Relaxed surfaces of IrGe (Pnma)

Miller indices refer to the conventional cell with roughly a = 5.6 Å, b = 3.5 Å, c = 6.3 Å. A slab's termination, or an adsorbate's site, needn't be the most stable one. Unless it was free, the lattice is the bulk crystal's, which may come from another functional.

A (010) slab (12 Ge and 12 Ir atoms), relaxed in r2SCAN:
24
Lattice="5.5686 0 0 0 6.2778 0 0 0 23.2634" pbc="T T F"
Ge 1.691 0.354 7.183
Ge 4.475 2.785 7.183
Ir 2.661 4.443 7.281
Ir 5.445 4.973 7.281
Ir 5.561 1.317 8.796
Ir 2.777 1.821 8.796
Ge 1.058 3.662 8.977
Ge 3.843 5.755 8.977
Ge 1.695 0.517 10.67
Ge 4.479 2.622 10.67
Ir 2.808 4.457 10.798
Ir 0.024 4.96 10.798
Ir 5.545 1.318 12.465
Ir 2.761 1.821 12.465
Ge 1.089 3.656 12.593
Ge 3.873 5.761 12.593
Ge 1.726 0.523 14.286
Ge 4.51 2.616 14.286
Ir 2.792 4.456 14.468
Ir 0.008 4.96 14.468
Ir 0.123 1.305 15.982
Ir 2.908 1.834 15.982
Ge 1.093 3.493 16.081
Ge 3.878 5.924 16.081
